Relaxed structures: GaAs0.125P0.625Sb0.25/GaAs on GaAs(001)

Each layer is strained to the substrate's lattice, and an alloy is one quasirandom cell.

Bulk GaAs0.125P0.625Sb0.25, strained in its (001) plane (2 As, 16 Ga, 10 P and 4 Sb atoms), relaxed in r2SCAN+rVV10:
32
Lattice="7.9917 0 0 0 7.9917 0 0 0 11.2098" pbc="T T T"
Ga 3.998 4.048 0.491
Ga 0.002 4.172 0.57
Ga 4.063 7.936 0.745
Ga 7.922 7.879 0.821
Sb 2.017 4.016 2.14
Sb 5.977 4.012 2.138
P 5.977 7.947 2.165
As 2.01 7.953 2.161
Ga 5.992 1.838 3.584
Ga 5.978 6.125 3.629
Ga 1.993 1.902 3.652
Ga 2.011 6.069 3.697
P 4.023 1.938 4.952
P 7.957 1.936 4.954
P 4.025 6.045 4.96
P 7.96 6.044 4.96
Ga 4.117 4.011 6.19
Ga 7.859 3.996 6.21
Ga 4.004 7.966 6.334
Ga 7.982 7.981 6.353
P 5.974 4.031 7.65
Sb 2.005 4.014 7.679
P 2.014 7.952 7.651
P 5.979 7.975 7.653
Ga 5.925 1.99 8.907
Ga 2.096 1.823 9.04
Ga 5.986 6.036 9.053
Ga 1.998 6.15 9.174
As 4.045 1.931 10.46
Sb 7.97 1.957 10.475
P 4.021 6.064 10.455
P 7.961 6.096 10.456

A superlattice of the two layers (27 As, 48 Ga, 15 P and 6 Sb atoms), relaxed in r2SCAN:
96
Lattice="7.9917 0 0 0 7.9917 0 0 0 33.7677" pbc="T T T"
Ga 3.998 3.99 0.577
Ga 7.988 3.992 0.569
Ga 4.029 0.003 0.793
Ga 7.956 0.008 0.785
P 5.997 0.006 2.146
As 1.993 0.004 2.199
Sb 1.994 3.98 2.174
Sb 5.997 3.984 2.174
Ga 5.993 1.836 3.635
Ga 6.003 6.147 3.599
Ga 1.995 1.907 3.723
Ga 1.989 6.069 3.683
P 4.03 6.051 4.929
P 4.029 1.938 4.999
P 7.955 1.936 5.004
P 7.957 6.051 4.973
Ga 4.121 4.03 6.202
Ga 7.855 4.007 6.235
Ga 4.006 7.951 6.347
Ga 7.981 7.976 6.383
Sb 2.009 4.023 7.699
P 5.971 4.038 7.672
P 2.017 7.944 7.672
P 5.976 7.967 7.675
Ga 5.925 1.99 8.922
Ga 2.098 1.822 9.055
Ga 5.986 6.036 9.078
Ga 2 6.153 9.204
As 4.047 1.932 10.478
Sb 7.968 1.952 10.495
P 4.026 6.066 10.478
P 7.957 6.099 10.479
Ga 3.997 4.051 11.717
Ga 0.003 4.173 11.792
Ga 4.076 7.937 11.977
Ga 7.907 7.875 12.065
Sb 2.019 4.024 13.357
Sb 5.976 4.02 13.357
As 2.014 7.945 13.37
P 5.972 7.943 13.438
Ga 1.995 1.896 14.839
Ga 5.994 1.871 14.824
Ga 2.023 6.074 14.917
Ga 5.968 6.096 14.896
P 3.998 1.956 16.162
P 7.987 1.953 16.16
P 4 6.032 16.236
P 7.987 6.029 16.191
Ga -0.001 0.003 17.533
Ga 3.995 0.015 17.549
Ga 4.001 3.98 17.474
Ga 7.986 3.987 17.459
As 1.993 0.007 18.942
As 5.997 0.008 18.942
As 1.994 3.984 18.885
As 5.997 3.985 18.894
Ga 1.994 2.007 20.334
Ga 5.997 2.006 20.338
Ga 1.997 5.981 20.315
Ga 5.994 5.984 20.32
As 0 2.005 21.749
As 3.995 2.004 21.742
As 0 5.987 21.734
As 3.994 5.986 21.732
Ga 0 7.988 23.15
Ga 3.995 7.989 23.148
Ga 0 3.999 23.156
Ga 3.995 3.997 23.153
As 1.998 3.997 24.562
As 5.993 3.997 24.562
As 1.998 7.989 24.566
As 5.993 7.989 24.566
Ga 1.997 2.002 25.974
Ga 5.994 2.003 25.975
Ga 1.998 5.989 25.977
Ga 5.993 5.988 25.978
As 0 2.007 27.388
As 3.995 2.008 27.386
As 0 5.981 27.389
As 3.995 5.983 27.391
Ga 3.996 0.001 28.778
Ga 0.003 3.995 28.826
Ga 3.992 3.994 28.825
Ga 7.991 7.989 28.778
As 1.998 0 30.178
As 5.993 0 30.179
As 5.993 3.997 30.241
As 1.998 3.996 30.255
Ga 1.998 1.958 31.63
Ga 5.993 1.968 31.62
Ga 1.999 6.033 31.63
Ga 5.992 6.025 31.622
As 4 1.942 33.037
As 7.987 1.945 33.033
As 3.999 6.045 33.044
As 7.987 6.048 33.04
